Relaxed structures from a DFT study of these cases:
- a single W adatom on θ-TaN(0001), with a full layer of NH in the places of the next N
- a 2-atom W cluster on θ-TaN(0001), with a full layer of NH in the places of the next N
- a 3-atom W cluster on θ-TaN(0001), with a full layer of NH in the places of the next N
- a 4-atom W cluster on θ-TaN(0001), with a full layer of NH in the places of the next N
- a 5-atom W cluster on θ-TaN(0001), with a full layer of NH in the places of the next N
- a 6-atom W cluster on θ-TaN(0001), with a full layer of NH in the places of the next N

They can include metastable forms and reference structures, such as a clean host or a free molecule. Learned potentials proposed many of the starting structures, and made any amorphous part.

A slab (H12N48Ta48W4, net moment 1.1 μB), relaxed in RPBE with the first 36 atoms held:
112
Lattice="10.1499 0 0 -5.0749 8.79 0 0 0 29.4" pbc="T T F"
Ta 0 0 2
Ta 5.075 0 2
Ta 2.537 1.465 2
Ta 7.612 1.465 2
Ta 0 2.93 2
Ta 5.075 2.93 2
Ta -2.538 4.395 2
Ta 2.537 4.395 2
Ta 0 5.86 2
Ta 5.075 5.86 2
Ta -2.538 7.325 2
Ta 2.537 7.325 2
N 3.383 0 3.44
N 8.458 0 3.44
N 0.846 1.465 3.44
N 5.921 1.465 3.44
N -1.692 2.93 3.44
N 3.383 2.93 3.44
N 0.846 4.395 3.44
N 5.921 4.395 3.44
N -1.692 5.86 3.44
N 3.383 5.86 3.44
N -4.229 7.325 3.44
N 0.846 7.325 3.44
Ta 0 0 4.88
Ta 5.075 0 4.88
Ta 2.537 1.465 4.88
Ta 7.612 1.465 4.88
Ta 0 2.93 4.88
Ta 5.075 2.93 4.88
Ta -2.538 4.395 4.88
Ta 2.537 4.395 4.88
Ta 0 5.86 4.88
Ta 5.075 5.86 4.88
Ta -2.538 7.325 4.88
Ta 2.537 7.325 4.88
N 3.381 0.002 6.342
N 8.461 0.002 6.341
N 0.845 1.464 6.346
N 5.921 1.464 6.338
N -1.688 2.928 6.339
N 3.381 2.927 6.34
N 0.844 4.391 6.34
N 5.921 4.396 6.334
N -1.692 5.862 6.338
N 3.383 5.86 6.335
N -4.229 7.328 6.343
N 0.844 7.326 6.335
Ta -0.001 0.004 7.827
Ta 5.074 0.003 7.81
Ta 2.532 1.464 7.826
Ta 7.616 1.467 7.811
Ta 0.002 2.922 7.831
Ta 5.076 2.929 7.803
Ta -2.534 4.394 7.804
Ta 2.533 4.391 7.807
Ta -0.001 5.858 7.805
Ta 5.075 5.864 7.803
Ta -2.537 7.331 7.815
Ta 2.536 7.328 7.8
N 5.94 1.459 9.25
N 3.381 2.921 9.247
N 5.924 4.404 9.231
N -1.703 5.869 9.244
N 3.38 5.854 9.235
N 0.847 7.333 9.233
N 3.381 0.015 9.261
N 8.455 0.013 9.252
N 0.84 1.443 9.295
N -1.684 2.924 9.261
N 0.84 4.38 9.254
N -4.23 7.335 9.263
Ta 5.087 0.01 10.722
Ta 5.089 2.936 10.698
Ta -2.543 4.406 10.701
Ta 2.543 4.397 10.72
Ta 5.061 5.845 10.703
Ta 0 5.87 10.703
Ta -2.518 7.306 10.744
Ta 2.527 7.299 10.695
Ta 2.562 1.495 10.772
Ta 7.616 1.484 10.751
Ta 0.022 2.937 10.809
Ta 5.031 8.719 10.781
N 5.908 1.498 12.033
N 3.444 2.965 11.991
N 5.923 4.389 11.972
N 0.85 4.488 11.98
N -1.668 5.843 11.991
N 3.384 5.859 11.982
N 0.841 7.331 11.995
N -1.659 2.915 12.134
N -4.155 7.204 12.161
N -1.678 8.782 12.173
N 3.278 8.775 12.233
H 2.404 8.23 12.52
N 0.959 2.042 12.698
H -1.826 3.794 12.678
H 5.875 6.429 12.829
H 5.668 1.524 13.036
H 1.663 2.734 13.037
H 3.606 2.971 12.996
H 5.908 4.301 12.989
H 0.808 4.545 12.998
H 3.315 5.766 12.996
H -1.664 5.905 13.007
H 0.781 7.208 13.007
H -1.029 8.74 12.967
W 1.503 0.153 13.056
W 8.014 1.676 13.743
W 4.236 8.481 14.142
W 0.157 1.708 14.703

A slab (H12N48Ta48W4, net moment 4 μB), relaxed in r2SCAN+rVV10 with the first 36 atoms held:
112
Lattice="10.1499 0 0 -5.0749 8.79 0 0 0 29.4" pbc="T T F"
Ta 0 0 2
Ta 5.075 0 2
Ta 2.537 1.465 2
Ta 7.612 1.465 2
Ta 0 2.93 2
Ta 5.075 2.93 2
Ta -2.538 4.395 2
Ta 2.537 4.395 2
Ta 0 5.86 2
Ta 5.075 5.86 2
Ta -2.538 7.325 2
Ta 2.537 7.325 2
N 3.383 0 3.44
N 8.458 0 3.44
N 0.846 1.465 3.44
N 5.921 1.465 3.44
N -1.692 2.93 3.44
N 3.383 2.93 3.44
N 0.846 4.395 3.44
N 5.921 4.395 3.44
N -1.692 5.86 3.44
N 3.383 5.86 3.44
N -4.229 7.325 3.44
N 0.846 7.325 3.44
Ta 0 0 4.88
Ta 5.075 0 4.88
Ta 2.537 1.465 4.88
Ta 7.612 1.465 4.88
Ta 0 2.93 4.88
Ta 5.075 2.93 4.88
Ta -2.538 4.395 4.88
Ta 2.537 4.395 4.88
Ta 0 5.86 4.88
Ta 5.075 5.86 4.88
Ta -2.538 7.325 4.88
Ta 2.537 7.325 4.88
N 3.381 0 6.324
N 8.459 0 6.328
N 0.845 1.464 6.328
N 5.923 1.464 6.321
N -1.691 2.928 6.324
N 3.381 2.928 6.321
N 0.845 4.392 6.321
N 5.92 4.398 6.321
N -1.694 5.862 6.321
N 3.384 5.862 6.324
N -4.23 7.326 6.328
N 0.848 7.326 6.321
Ta 0 0 7.772
Ta 5.075 0 7.763
Ta 2.534 1.463 7.772
Ta 7.615 1.464 7.771
Ta -0.001 2.926 7.771
Ta 5.075 2.93 7.758
Ta -2.538 4.395 7.763
Ta 2.537 4.395 7.763
Ta 0 5.86 7.758
Ta 5.074 5.864 7.772
Ta -2.541 7.327 7.772
Ta 2.54 7.326 7.771
N 3.384 0 9.197
N 8.46 0 9.198
N 0.845 1.464 9.198
N 5.931 1.459 9.182
N -1.693 2.932 9.197
N 3.372 2.925 9.183
N 0.846 4.383 9.182
N 5.921 4.407 9.182
N -1.703 5.866 9.183
N 3.382 5.858 9.197
N -4.23 7.326 9.198
N 0.856 7.331 9.182
Ta 5.074 0 10.629
Ta 10.148 0 10.65
Ta 5.075 2.93 10.611
Ta -2.537 4.395 10.63
Ta 2.538 4.396 10.63
Ta 0 5.86 10.611
Ta 2.561 1.484 10.66
Ta 7.584 1.477 10.659
Ta 0.004 2.961 10.66
Ta 5.079 5.829 10.66
Ta -2.514 7.306 10.66
Ta 2.509 7.313 10.659
N 5.882 1.486 11.874
N 3.421 2.953 11.875
N 0.846 4.439 11.874
N 5.921 4.351 11.874
N -1.654 5.837 11.875
N 0.807 7.304 11.874
N 3.409 0 12.056
N -1.704 2.951 12.057
N 3.37 5.839 12.057
N 8.055 0 12.29
N 1.049 1.817 12.292
N -4.026 6.973 12.292
H 4.144 0 12.767
H 8.069 3.592 12.76
H 2.995 5.198 12.76
H 5.866 1.586 12.882
H 3.517 2.917 12.883
H 5.84 4.287 12.882
H 0.765 4.503 12.882
H -1.558 5.873 12.883
H 0.791 7.204 12.882
W 1.572 0 13.047
H 7.251 0 12.954
W -0.786 1.362 13.047
H 1.451 2.512 12.956
H -3.624 6.278 12.956
W 4.289 7.428 13.047
W 0 0 14.909

A slab (H12N48Ta48W4), relaxed in RPBE with the first 36 atoms held:
112
Lattice="10.1499 0 0 -5.0749 8.79 0 0 0 29.4" pbc="T T F"
Ta 0 0 2
Ta 5.075 0 2
Ta 2.537 1.465 2
Ta 7.612 1.465 2
Ta 0 2.93 2
Ta 5.075 2.93 2
Ta -2.538 4.395 2
Ta 2.537 4.395 2
Ta 0 5.86 2
Ta 5.075 5.86 2
Ta -2.538 7.325 2
Ta 2.537 7.325 2
N 3.383 0 3.44
N 8.458 0 3.44
N 0.846 1.465 3.44
N 5.921 1.465 3.44
N -1.692 2.93 3.44
N 3.383 2.93 3.44
N 0.846 4.395 3.44
N 5.921 4.395 3.44
N -1.692 5.86 3.44
N 3.383 5.86 3.44
N -4.229 7.325 3.44
N 0.846 7.325 3.44
Ta 0 0 4.88
Ta 5.075 0 4.88
Ta 2.537 1.465 4.88
Ta 7.612 1.465 4.88
Ta 0 2.93 4.88
Ta 5.075 2.93 4.88
Ta -2.538 4.395 4.88
Ta 2.537 4.395 4.88
Ta 0 5.86 4.88
Ta 5.075 5.86 4.88
Ta -2.538 7.325 4.88
Ta 2.537 7.325 4.88
N 3.381 0 6.345
N 8.458 0 6.348
N 0.845 1.465 6.348
N 5.923 1.464 6.342
N -1.691 2.928 6.345
N 3.381 2.929 6.342
N 0.845 4.392 6.342
N 5.92 4.398 6.342
N -1.694 5.862 6.342
N 3.384 5.862 6.345
N -4.229 7.325 6.348
N 0.848 7.326 6.342
Ta 0 0 7.816
Ta 5.074 0 7.807
Ta 2.534 1.463 7.816
Ta 7.615 1.463 7.816
Ta 0 2.926 7.816
Ta 5.075 2.93 7.801
Ta -2.538 4.395 7.807
Ta 2.538 4.395 7.807
Ta 0 5.86 7.801
Ta 5.074 5.864 7.816
Ta -2.541 7.327 7.816
Ta 2.54 7.327 7.816
N 5.931 1.458 9.247
N 3.371 2.924 9.247
N 0.846 4.382 9.247
N 5.921 4.408 9.247
N -1.703 5.866 9.247
N 0.856 7.332 9.247
N 3.381 0 9.263
N 8.46 0 9.256
N 0.845 1.463 9.256
N -1.691 2.928 9.263
N 3.384 5.862 9.263
N -4.23 7.327 9.256
Ta 0 0 10.74
Ta 5.07 0 10.711
Ta 5.075 2.93 10.691
Ta -2.535 4.391 10.711
Ta 2.539 4.399 10.712
Ta 0 5.86 10.691
Ta 2.549 1.482 10.756
Ta 7.591 1.467 10.756
Ta 0.008 2.949 10.756
Ta 5.083 5.841 10.756
Ta -2.525 7.308 10.756
Ta 2.516 7.323 10.756
N 5.878 1.488 11.976
N 3.424 2.956 11.976
N 5.922 4.347 11.976
N 0.847 4.443 11.976
N -1.651 5.834 11.976
N 0.803 7.302 11.976
N 3.412 0 12.174
N -1.707 2.955 12.174
N 3.368 5.835 12.174
N 8.026 0 12.447
N 1.062 1.839 12.446
N -4.013 6.951 12.446
H 4.159 0 12.881
H -2.08 3.602 12.881
H 2.995 5.189 12.882
H 5.854 1.588 12.989
H 3.523 2.926 12.989
H 5.847 4.276 12.989
H 0.772 4.514 12.989
H -1.552 5.864 12.989
H 0.779 7.202 12.989
H 7.226 0 13.12
H 1.462 2.532 13.12
H -3.613 6.258 13.12
W 1.581 0 13.198
W -0.791 1.369 13.198
W 4.284 7.421 13.198
W 0 0 15.089

A slab (H12N48Ta48W5, net moment 1 μB), relaxed in PBEsol with the first 36 atoms held:
113
Lattice="10.1499 0 0 -5.0749 8.79 0 0 0 29.4" pbc="T T F"
Ta 0 0 2
Ta 5.075 0 2
Ta 2.537 1.465 2
Ta 7.612 1.465 2
Ta 0 2.93 2
Ta 5.075 2.93 2
Ta -2.538 4.395 2
Ta 2.537 4.395 2
Ta 0 5.86 2
Ta 5.075 5.86 2
Ta -2.538 7.325 2
Ta 2.537 7.325 2
N 3.383 0 3.44
N 8.458 0 3.44
N 0.846 1.465 3.44
N 5.921 1.465 3.44
N -1.692 2.93 3.44
N 3.383 2.93 3.44
N 0.846 4.395 3.44
N 5.921 4.395 3.44
N -1.692 5.86 3.44
N 3.383 5.86 3.44
N -4.229 7.325 3.44
N 0.846 7.325 3.44
Ta 0 0 4.88
Ta 5.075 0 4.88
Ta 2.537 1.465 4.88
Ta 7.612 1.465 4.88
Ta 0 2.93 4.88
Ta 5.075 2.93 4.88
Ta -2.538 4.395 4.88
Ta 2.537 4.395 4.88
Ta 0 5.86 4.88
Ta 5.075 5.86 4.88
Ta -2.538 7.325 4.88
Ta 2.537 7.325 4.88
N 8.459 0.002 6.312
N 0.843 1.465 6.31
N 5.921 1.464 6.312
N 3.383 2.932 6.308
N 8.457 2.929 6.313
N 0.844 4.396 6.31
N 5.921 4.394 6.312
N -1.692 5.859 6.313
N 3.384 5.861 6.309
N -4.228 7.325 6.311
N 0.845 7.327 6.312
N -1.691 8.788 6.311
Ta 2.536 1.465 7.746
Ta 0.004 0 7.76
Ta 5.074 0.001 7.76
Ta 7.61 1.463 7.764
Ta -0.005 2.933 7.759
Ta 5.074 2.925 7.754
Ta 2.535 4.402 7.752
Ta 7.612 4.391 7.759
Ta -0.002 5.863 7.759
Ta 5.08 5.862 7.754
Ta -2.536 7.32 7.761
Ta 2.539 7.329 7.752
N 8.468 0.001 9.171
N 0.844 1.468 9.159
N 5.914 1.452 9.175
N 3.379 2.94 9.155
N 8.446 2.922 9.173
N 0.841 4.412 9.166
N 5.913 4.387 9.167
N -1.69 5.855 9.18
N 3.395 5.869 9.157
N -4.21 7.323 9.177
N 0.846 7.341 9.172
N -1.696 8.775 9.177
Ta 0.01 0.006 10.634
Ta 5.052 0.023 10.631
Ta 2.531 1.502 10.578
Ta 7.618 1.454 10.645
Ta -0.003 2.935 10.62
Ta 5.049 2.928 10.61
Ta 2.533 4.414 10.611
Ta 7.584 4.361 10.635
Ta 5.089 5.837 10.607
Ta 0.029 5.891 10.617
Ta -2.532 7.28 10.623
Ta 2.567 7.325 10.602
N 3.366 2.954 11.838
N 0.852 1.48 11.861
N -1.677 2.91 11.872
N 0.846 4.391 11.873
N 5.896 4.367 11.87
N 3.397 5.861 11.865
N -1.766 8.785 11.931
N 3.397 8.781 11.869
N -1.699 5.758 12.05
N 0.79 7.363 11.987
N 5.951 1.403 12.143
N -4.205 7.379 12.094
H 2.306 0.348 12.235
H -0.871 5.094 12.272
H 5.859 2.441 12.445
H 5.038 6.888 12.412
H 1.756 7.693 12.405
H 8.482 0.031 12.895
H 0.818 1.516 12.885
H 3.372 2.935 12.862
H 8.476 2.872 12.896
H 0.964 4.351 12.891
H 5.91 4.521 12.885
H 3.329 5.794 12.886
W -1.58 8.735 13.922
W -1.869 6.081 14.021
W 0.397 7.436 14.01
W 5.853 0.949 14.098
W -3.68 7.419 14.087

A slab (H12N48Ta48W5), relaxed in PBEsol with the first 36 atoms held:
113
Lattice="10.1499 0 0 -5.0749 8.79 0 0 0 29.4" pbc="T T F"
Ta 0 0 2
Ta 5.075 0 2
Ta 2.537 1.465 2
Ta 7.612 1.465 2
Ta 0 2.93 2
Ta 5.075 2.93 2
Ta -2.538 4.395 2
Ta 2.537 4.395 2
Ta 0 5.86 2
Ta 5.075 5.86 2
Ta -2.538 7.325 2
Ta 2.537 7.325 2
N 3.383 0 3.44
N 8.458 0 3.44
N 0.846 1.465 3.44
N 5.921 1.465 3.44
N -1.692 2.93 3.44
N 3.383 2.93 3.44
N 0.846 4.395 3.44
N 5.921 4.395 3.44
N -1.692 5.86 3.44
N 3.383 5.86 3.44
N -4.229 7.325 3.44
N 0.846 7.325 3.44
Ta 0 0 4.88
Ta 5.075 0 4.88
Ta 2.537 1.465 4.88
Ta 7.612 1.465 4.88
Ta 0 2.93 4.88
Ta 5.075 2.93 4.88
Ta -2.538 4.395 4.88
Ta 2.537 4.395 4.88
Ta 0 5.86 4.88
Ta 5.075 5.86 4.88
Ta -2.538 7.325 4.88
Ta 2.537 7.325 4.88
N 3.382 0.002 6.308
N 0.848 1.465 6.308
N 5.919 1.469 6.311
N 3.385 2.934 6.317
N 8.455 2.932 6.311
N 0.85 4.395 6.311
N 5.92 4.395 6.317
N -1.693 5.856 6.311
N 3.384 5.859 6.317
N 0.849 7.323 6.311
N 5.92 7.324 6.31
N 3.38 8.787 6.311
Ta 5.076 0 7.747
Ta 10.146 0.002 7.745
Ta -0.001 2.931 7.747
Ta -2.534 7.323 7.745
Ta 2.54 1.469 7.754
Ta 7.608 1.463 7.753
Ta 5.076 2.934 7.772
Ta 2.541 4.398 7.772
Ta 7.607 4.392 7.766
Ta 0 5.856 7.753
Ta 5.074 5.859 7.757
Ta 2.537 7.319 7.766
N -4.216 7.348 9.136
N 0.847 1.453 9.154
N 5.92 1.474 9.166
N 3.388 2.938 9.196
N 8.444 2.926 9.165
N 0.854 4.399 9.166
N 5.923 4.395 9.189
N -1.695 5.852 9.168
N 3.382 5.862 9.189
N 0.85 7.311 9.165
N -1.703 8.785 9.154
N 3.377 8.784 9.168
Ta 10.131 0.023 10.597
Ta 7.608 1.433 10.606
Ta 2.543 1.475 10.613
Ta 0.002 2.912 10.583
Ta -0.026 5.84 10.606
Ta 5.12 5.938 10.582
Ta -2.508 7.321 10.597
Ta -0.017 8.783 10.583
Ta 5.099 2.917 10.68
Ta 7.621 4.341 10.68
Ta 2.514 4.41 10.68
Ta 2.487 7.306 10.68
N 3.383 0.007 11.84
N 5.91 1.388 11.844
N 0.852 1.468 11.84
N -1.625 2.858 11.843
N 0.785 4.347 11.844
N 0.75 7.347 11.843
N 3.392 2.946 11.993
N -1.708 5.851 12.005
N -4.127 7.502 12.014
N 3.384 8.772 12.005
N 6.27 3.883 12.378
N 2.765 5.906 12.378
H -3.688 8.263 12.604
H 8.227 0.62 12.786
H -1.039 5.97 12.786
H 5.824 1.337 12.861
H 0.762 1.481 12.86
H 3.108 2.454 12.853
H -1.545 2.923 12.86
H 6.644 3.102 12.93
H 0.784 4.248 12.861
W 4.394 4.68 12.927
H 1.901 5.84 12.93
H 0.766 7.449 12.859
H -1.636 8.725 12.86
W 6.624 5.82 13.104
W 4.266 7.182 13.104
W 5.888 7.269 15.047
W 4.764 5.322 15.222

A slab (H12N48Ta48W5), relaxed in PBEsol with the first 36 atoms held:
113
Lattice="10.1499 0 0 -5.0749 8.79 0 0 0 29.4" pbc="T T F"
Ta 0 0 2
Ta 5.075 0 2
Ta 2.537 1.465 2
Ta 7.612 1.465 2
Ta 0 2.93 2
Ta 5.075 2.93 2
Ta -2.538 4.395 2
Ta 2.537 4.395 2
Ta 0 5.86 2
Ta 5.075 5.86 2
Ta -2.538 7.325 2
Ta 2.537 7.325 2
N 3.383 0 3.44
N 8.458 0 3.44
N 0.846 1.465 3.44
N 5.921 1.465 3.44
N -1.692 2.93 3.44
N 3.383 2.93 3.44
N 0.846 4.395 3.44
N 5.921 4.395 3.44
N -1.692 5.86 3.44
N 3.383 5.86 3.44
N -4.229 7.325 3.44
N 0.846 7.325 3.44
Ta 0 0 4.88
Ta 5.075 0 4.88
Ta 2.537 1.465 4.88
Ta 7.612 1.465 4.88
Ta 0 2.93 4.88
Ta 5.075 2.93 4.88
Ta -2.538 4.395 4.88
Ta 2.537 4.395 4.88
Ta 0 5.86 4.88
Ta 5.075 5.86 4.88
Ta -2.538 7.325 4.88
Ta 2.537 7.325 4.88
N 8.462 0.001 6.315
N 0.842 1.463 6.312
N 5.923 1.465 6.31
N -1.693 2.932 6.313
N 3.383 2.929 6.309
N 0.842 4.397 6.31
N 5.923 4.396 6.313
N -1.693 5.863 6.316
N 3.384 5.862 6.312
N -4.229 7.326 6.314
N 0.847 7.324 6.312
N -1.692 8.786 6.313
Ta 5.075 2.929 7.75
Ta 2.534 4.393 7.747
Ta 5.075 5.867 7.748
Ta 2.537 1.464 7.751
Ta 7.616 1.465 7.759
Ta -0.003 2.929 7.753
Ta -2.538 4.4 7.759
Ta -0.003 5.864 7.759
Ta -2.539 7.325 7.769
Ta 2.54 7.328 7.758
Ta 0.002 8.789 7.752
Ta 5.075 8.787 7.768
N 5.915 4.389 9.136
N 3.373 5.85 9.133
N 0.845 1.46 9.167
N 5.927 1.476 9.167
N 3.382 2.927 9.151
N 8.444 2.941 9.175
N 0.846 4.403 9.162
N -1.696 5.87 9.18
N -4.225 7.326 9.19
N 0.866 7.322 9.175
N -1.696 8.786 9.166
N 3.391 8.789 9.178
Ta 5.098 0.007 10.606
Ta 2.538 1.469 10.597
Ta 7.629 1.466 10.616
Ta -0.014 2.947 10.612
Ta 5.077 2.892 10.62
Ta 2.496 4.381 10.6
Ta 7.606 4.396 10.645
Ta 5.039 5.796 10.572
Ta -0.003 5.884 10.617
Ta 0.026 0.028 10.664
Ta 2.539 7.333 10.652
Ta -2.527 7.371 10.665
N 3.445 0.045 11.844
N 0.846 1.536 11.848
N 5.947 1.447 11.856
N 8.458 2.926 11.86
N 5.945 4.336 11.927
N 0.811 4.405 11.852
N 3.304 5.834 11.877
N 0.834 7.332 11.858
N 3.385 2.908 11.978
N -1.706 5.873 12.021
N 3.43 8.749 12.014
N -3.936 7.832 12.294
H 3.021 2.242 12.687
H 8.127 0.566 12.761
H -1.015 5.712 12.775
H 0.747 1.542 12.868
H 5.896 1.502 12.876
H 8.418 2.981 12.88
H 0.907 4.382 12.87
H 0.868 7.347 12.879
H -3.514 8.562 12.892
H -1.558 8.757 12.862
W 4.261 4.505 12.955
W 6.607 5.942 13.086
W 4.412 7.202 13.18
H 3.508 4.209 14.674
H 6.987 4.817 14.667
W 5.206 5.113 15.119
W 5.476 7.407 15.252

A slab (H12N48Ta48W5, net moment 5.7 μB), relaxed in r2SCAN+rVV10 with the first 36 atoms held:
113
Lattice="10.1499 0 0 -5.0749 8.79 0 0 0 29.4" pbc="T T F"
Ta 0 0 2
Ta 5.075 0 2
Ta 2.537 1.465 2
Ta 7.612 1.465 2
Ta 0 2.93 2
Ta 5.075 2.93 2
Ta -2.538 4.395 2
Ta 2.537 4.395 2
Ta 0 5.86 2
Ta 5.075 5.86 2
Ta -2.538 7.325 2
Ta 2.537 7.325 2
N 3.383 0 3.44
N 8.458 0 3.44
N 0.846 1.465 3.44
N 5.921 1.465 3.44
N -1.692 2.93 3.44
N 3.383 2.93 3.44
N 0.846 4.395 3.44
N 5.921 4.395 3.44
N -1.692 5.86 3.44
N 3.383 5.86 3.44
N -4.229 7.325 3.44
N 0.846 7.325 3.44
Ta 0 0 4.88
Ta 5.075 0 4.88
Ta 2.537 1.465 4.88
Ta 7.612 1.465 4.88
Ta 0 2.93 4.88
Ta 5.075 2.93 4.88
Ta -2.538 4.395 4.88
Ta 2.537 4.395 4.88
Ta 0 5.86 4.88
Ta 5.075 5.86 4.88
Ta -2.538 7.325 4.88
Ta 2.537 7.325 4.88
N 8.458 0.002 6.317
N 0.844 1.465 6.315
N 5.921 1.463 6.319
N 3.384 2.931 6.314
N 8.457 2.929 6.319
N 0.844 4.396 6.316
N 5.922 4.394 6.317
N -1.692 5.859 6.319
N 3.384 5.861 6.314
N -4.227 7.325 6.317
N 0.844 7.327 6.318
N -1.691 8.787 6.318
Ta 0.004 0 7.771
Ta 5.074 0 7.775
Ta 2.536 1.464 7.757
Ta 7.61 1.463 7.777
Ta -0.004 2.932 7.769
Ta 5.075 2.925 7.765
Ta 2.535 4.401 7.761
Ta 7.612 4.391 7.771
Ta -0.003 5.863 7.77
Ta 5.079 5.861 7.765
Ta -2.536 7.321 7.774
Ta 2.539 7.329 7.762
N 8.467 0.001 9.187
N 5.914 1.449 9.195
N 0.846 1.468 9.173
N 3.38 2.939 9.169
N 8.446 2.923 9.189
N 0.839 4.412 9.18
N 5.914 4.386 9.184
N -1.692 5.857 9.198
N 3.394 5.868 9.171
N -4.21 7.323 9.192
N 0.843 7.341 9.192
N -1.693 8.774 9.199
Ta 2.533 1.503 10.599
Ta -0.002 2.935 10.639
Ta 5.049 2.929 10.632
Ta 2.533 4.412 10.628
Ta 5.087 5.836 10.628
Ta 0.028 5.886 10.641
Ta 2.568 7.326 10.62
Ta 0.011 0.008 10.654
Ta 5.055 0.024 10.664
Ta 7.622 1.454 10.672
Ta 7.584 4.362 10.661
Ta -2.535 7.281 10.651
N 0.854 1.482 11.885
N -1.673 2.91 11.898
N 3.366 2.953 11.863
N 0.85 4.388 11.893
N 5.891 4.37 11.895
N 3.393 5.858 11.887
N 3.404 8.778 11.89
N 0.791 7.346 12.034
N -1.768 8.785 11.979
N -1.706 5.752 12.1
N -4.22 7.38 12.137
N 5.967 1.418 12.2
H 2.344 0.389 12.256
H -0.896 5.101 12.311
H 5.035 6.911 12.446
H 1.766 7.542 12.441
H 5.898 2.437 12.481
H 8.494 0.015 12.906
H 0.797 1.541 12.897
H 8.489 2.867 12.913
H 3.366 2.956 12.878
H 0.971 4.343 12.901
H 5.881 4.501 12.903
H 3.334 5.775 12.897
W -1.597 8.712 13.977
W -1.882 6.058 14.075
W -3.695 7.405 14.128
W 0.368 7.44 14.052
W 5.9 0.96 14.156

A slab (H12N48Ta48W5, net moment 1.5 μB), relaxed in RPBE with the first 36 atoms held:
113
Lattice="10.1499 0 0 -5.0749 8.79 0 0 0 29.4" pbc="T T F"
Ta 0 0 2
Ta 5.075 0 2
Ta 2.537 1.465 2
Ta 7.612 1.465 2
Ta 0 2.93 2
Ta 5.075 2.93 2
Ta -2.538 4.395 2
Ta 2.537 4.395 2
Ta 0 5.86 2
Ta 5.075 5.86 2
Ta -2.538 7.325 2
Ta 2.537 7.325 2
N 3.383 0 3.44
N 8.458 0 3.44
N 0.846 1.465 3.44
N 5.921 1.465 3.44
N -1.692 2.93 3.44
N 3.383 2.93 3.44
N 0.846 4.395 3.44
N 5.921 4.395 3.44
N -1.692 5.86 3.44
N 3.383 5.86 3.44
N -4.229 7.325 3.44
N 0.846 7.325 3.44
Ta 0 0 4.88
Ta 5.075 0 4.88
Ta 2.537 1.465 4.88
Ta 7.612 1.465 4.88
Ta 0 2.93 4.88
Ta 5.075 2.93 4.88
Ta -2.538 4.395 4.88
Ta 2.537 4.395 4.88
Ta 0 5.86 4.88
Ta 5.075 5.86 4.88
Ta -2.538 7.325 4.88
Ta 2.537 7.325 4.88
N 8.459 0.002 6.339
N 0.844 1.465 6.337
N 5.921 1.463 6.339
N 3.383 2.931 6.335
N 8.457 2.929 6.339
N 0.844 4.397 6.337
N 5.922 4.394 6.338
N -1.692 5.86 6.34
N 3.384 5.861 6.335
N -4.227 7.325 6.338
N 0.844 7.327 6.339
N -1.691 8.788 6.34
Ta 0.005 0 7.814
Ta 5.074 0 7.819
Ta 2.537 1.463 7.803
Ta 7.61 1.463 7.819
Ta -0.004 2.933 7.812
Ta 5.074 2.924 7.808
Ta 2.535 4.401 7.804
Ta 7.612 4.392 7.815
Ta -0.003 5.864 7.815
Ta 5.08 5.862 7.808
Ta -2.535 7.321 7.82
Ta 2.539 7.329 7.806
N 0.847 1.467 9.24
N 3.38 2.937 9.235
N 0.839 4.414 9.245
N 5.914 4.387 9.248
N 3.394 5.869 9.234
N 8.468 0.001 9.252
N 5.913 1.449 9.257
N 8.446 2.923 9.253
N -1.692 5.858 9.265
N -4.21 7.323 9.255
N 0.843 7.34 9.258
N -1.692 8.774 9.268
Ta 0.015 0.007 10.743
Ta 2.534 1.497 10.691
Ta -0.003 2.938 10.722
Ta 5.049 2.928 10.717
Ta 2.533 4.413 10.711
Ta 7.587 4.364 10.749
Ta 5.089 5.836 10.711
Ta 0.025 5.891 10.734
Ta -2.535 7.282 10.748
Ta 2.565 7.327 10.707
Ta 5.056 0.023 10.762
Ta 7.618 1.451 10.754
N 0.849 1.489 11.99
N -1.673 2.906 12.001
N 3.366 2.957 11.967
N 0.851 4.388 11.999
N 5.889 4.367 11.999
N 3.394 5.857 11.993
N 3.406 8.78 11.995
N -1.76 8.782 12.125
N -1.722 5.758 12.236
N 0.781 7.354 12.169
N 5.971 1.405 12.343
N -4.213 7.376 12.271
H 2.331 0.361 12.377
H -0.875 5.142 12.441
H 5.01 6.93 12.533
H 1.764 7.587 12.55
H 5.906 2.44 12.587
H 8.477 0.029 13.015
H 0.799 1.538 13.008
H -1.655 2.865 13.02
H 3.37 2.956 12.986
H 0.973 4.339 13.011
H 5.884 4.515 13.009
H 3.335 5.771 13.008
W -1.911 6.049 14.241
W 0.407 7.457 14.236
W -1.591 8.713 14.151
W 5.907 0.978 14.325
W -3.731 7.389 14.305
